Relaxed crystal structures

NH4SbCl6 (C2/c), relaxed in r2SCAN+D4:
{"group": "C2/c", "cell": {"a": 12.011, "b": 6.293, "c": 11.924, "beta": 99.62}, "sites": [["N", "4e", 0, 0.0945, 0.25], ["H", "8f", 0.0279, 0, 0.3188], ["H", "8f", 0.065, 0.1878, 0.2323], ["Sb", "4c", 0.25, 0.25, 0], ["Cl", "8f", 0.0798, 0.3869, 0.8901], ["Cl", "8f", 0.1487, 0.0625, 0.5339], ["Cl", "8f", 0.203, 0.4104, 0.1684]]}

SbPCl10 (P4/n), relaxed in r2SCAN+D4:
{"group": "P4/n", "origin": 2, "cell": {"a": 9.195, "c": 8.036}, "sites": [["P", "2a", 0.75, 0.25, 0], ["Sb", "2c", 0.25, 0.25, 0.3951], ["Cl", "2c", 0.25, 0.25, 0.0979], ["Cl", "2c", 0.25, 0.25, 0.6964], ["Cl", "8g", 0.4978, 0.3259, 0.3987], ["Cl", "8g", 0.8003, 0.4162, 0.1389]]}

SbONCl8 (C2), relaxed in r2SCAN+D4:
{"group": "C2", "cell": {"a": 7.6, "b": 10.834, "c": 7.099, "beta": 87.71}, "sites": [["Sb", "2a", 0, 0, 0], ["Cl", "4c", 0.3038, 0.0118, 0.9167], ["Cl", "4c", 0.0486, 0.1686, 0.2278], ["Cl", "4c", 0.0459, 0.851, 0.2341], ["N", "2b", 0, 0.4969, 0.5], ["O", "2b", 0, 0.3901, 0.5], ["Cl", "4c", 0.1775, 0.5809, 0.5977]]}

SbNH3Cl7 (P1), relaxed in r2SCAN+D4:
{"group": "P1", "cell": {"a": 6.403, "b": 6.428, "c": 6.179, "alpha": 95.73, "beta": 102.16, "gamma": 92.99}, "sites": [["Sb", "1a", 0, 0, 0], ["Cl", "1a", 0.3026, 0.184, 0.9129], ["Cl", "1a", 0.8979, 0.3131, 0.1661], ["Cl", "1a", 0.2166, 0.9257, 0.3388], ["Cl", "1a", 0.701, 0.8062, 0.0828], ["Cl", "1a", 0.085, 0.6771, 0.8077], ["Cl", "1a", 0.7761, 0.0626, 0.6494], ["Cl", "1a", 0.4495, 0.4392, 0.3572], ["N", "1a", 0.5337, 0.591, 0.6155], ["H", "1a", 0.4029, 0.6193, 0.684], ["H", "1a", 0.6409, 0.5126, 0.7192], ["H", "1a", 0.6074, 0.7328, 0.5952]]}

SbNH3Cl7 (P1), relaxed in r2SCAN:
{"group": "P1", "cell": {"a": 6.48, "b": 6.593, "c": 6.305, "alpha": 96.74, "beta": 102.95, "gamma": 92.26}, "sites": [["Sb", "1a", 0, 0, 0], ["Cl", "1a", 0.2953, 0.1809, 0.9189], ["Cl", "1a", 0.891, 0.3067, 0.1596], ["Cl", "1a", 0.2167, 0.9374, 0.3384], ["Cl", "1a", 0.7077, 0.8085, 0.0771], ["Cl", "1a", 0.0911, 0.6819, 0.8159], ["Cl", "1a", 0.7769, 0.0523, 0.6506], ["Cl", "1a", 0.4458, 0.4496, 0.3577], ["N", "1a", 0.5271, 0.6045, 0.6105], ["H", "1a", 0.3966, 0.6364, 0.6741], ["H", "1a", 0.6318, 0.5303, 0.7169], ["H", "1a", 0.6017, 0.741, 0.5911]]}

SbCNCl6 (Cmc21), relaxed in r2SCAN+D4:
{"group": "Cmc2_1", "cell": {"a": 10.186, "b": 8.332, "c": 12.051}, "sites": [["Sb", "4a", 0, 0.7495, 0.11], ["Cl", "4a", 0, 0.5085, 0.009], ["Cl", "8b", 0.1647, 0.8727, 0.0025], ["Cl", "8b", 0.1612, 0.666, 0.2392], ["N", "4a", 0, 0.9811, 0.2038], ["C", "4a", 0, 0.115, 0.2281], ["Cl", "4a", 0, 0.2988, 0.2619]]}

SbNH2Cl8 (C2), relaxed in r2SCAN+D4:
{"group": "C2", "cell": {"a": 7.647, "b": 10.197, "c": 7.041, "beta": 84.66}, "sites": [["Sb", "2a", 0, 0, 0], ["Cl", "4c", 0.3081, 0.0107, 0.9178], ["Cl", "4c", 0.0425, 0.1718, 0.2363], ["Cl", "4c", 0.0285, 0.8399, 0.2358], ["N", "2b", 0, 0.4635, 0.5], ["H", "4c", 0.9456, 0.4078, 0.6125], ["Cl", "4c", 0.172, 0.5539, 0.5864]]}

SbONCl8 (P1), relaxed in r2SCAN+D4:
{"group": "P1", "cell": {"a": 7.333, "b": 6.583, "c": 6.788, "alpha": 98.83, "beta": 84.87, "gamma": 110.56}, "sites": [["Sb", "1a", 0, 0, 0], ["Cl", "1a", 0.316, 0.2513, 0.9565], ["Cl", "1a", 0.6704, 0.74, 0.0529], ["Cl", "1a", 0.9645, 0.1727, 0.3336], ["Cl", "1a", 0.0199, 0.8036, 0.68], ["Cl", "1a", 0.1244, 0.7637, 0.1409], ["Cl", "1a", 0.8497, 0.2145, 0.8695], ["Cl", "1a", 0.5251, 0.7929, 0.584], ["Cl", "1a", 0.3109, 0.5197, 0.4783], ["N", "1a", 0.7655, 0.6177, 0.347], ["O", "1a", 0.6933, 0.4404, 0.3436]]}

SbNH3Cl7 (P1), relaxed in r2SCAN+D4:
{"group": "P1", "cell": {"a": 7.089, "b": 6.061, "c": 6.172, "alpha": 104.7, "beta": 87.89, "gamma": 91.51}, "sites": [["Sb", "1a", 0, 0, 0], ["Cl", "1a", 0.2731, 0.1947, 0.9042], ["Cl", "1a", 0.1677, 0.8905, 0.279], ["Cl", "1a", 0.7177, 0.8414, 0.1261], ["Cl", "1a", 0.0719, 0.6598, 0.7324], ["Cl", "1a", 0.8143, 0.1486, 0.7591], ["Cl", "1a", 0.4523, 0.4218, 0.3538], ["Cl", "1a", 0.5608, 0.5961, 0.647], ["N", "1a", 0.9292, 0.3168, 0.2557], ["H", "1a", 0.9351, 0.2911, 0.4127], ["H", "1a", 0.7953, 0.3633, 0.2335], ["H", "1a", 0.0198, 0.4476, 0.2447]]}

SbNH3Cl7 (R3), relaxed in r2SCAN+D4:
{"group": "R3", "cell": {"a": 9.27, "c": 9.903}, "sites": [["Sb", "3a", 0, 0, 0], ["Cl", "9b", 0.1805, 0.2318, 0.1344], ["Cl", "9b", 0.823, 0.7669, 0.8553], ["Cl", "3a", 0, 0, 0.4189], ["N", "3a", 0, 0, 0.594], ["H", "9b", 0.0178, 0.1121, 0.6296]]}

SbCCl9 (R3), relaxed in r2SCAN+D4:
{"group": "R3", "cell": {"a": 10.911, "c": 9.453}, "sites": [["Sb", "3a", 0, 0, 0], ["Cl", "9b", 0.1742, 0.1811, 0.15], ["Cl", "9b", 0.8256, 0.8143, 0.8583], ["C", "3a", 0, 0, 0.5073], ["Cl", "9b", 0.1729, 0.1035, 0.5059]]}
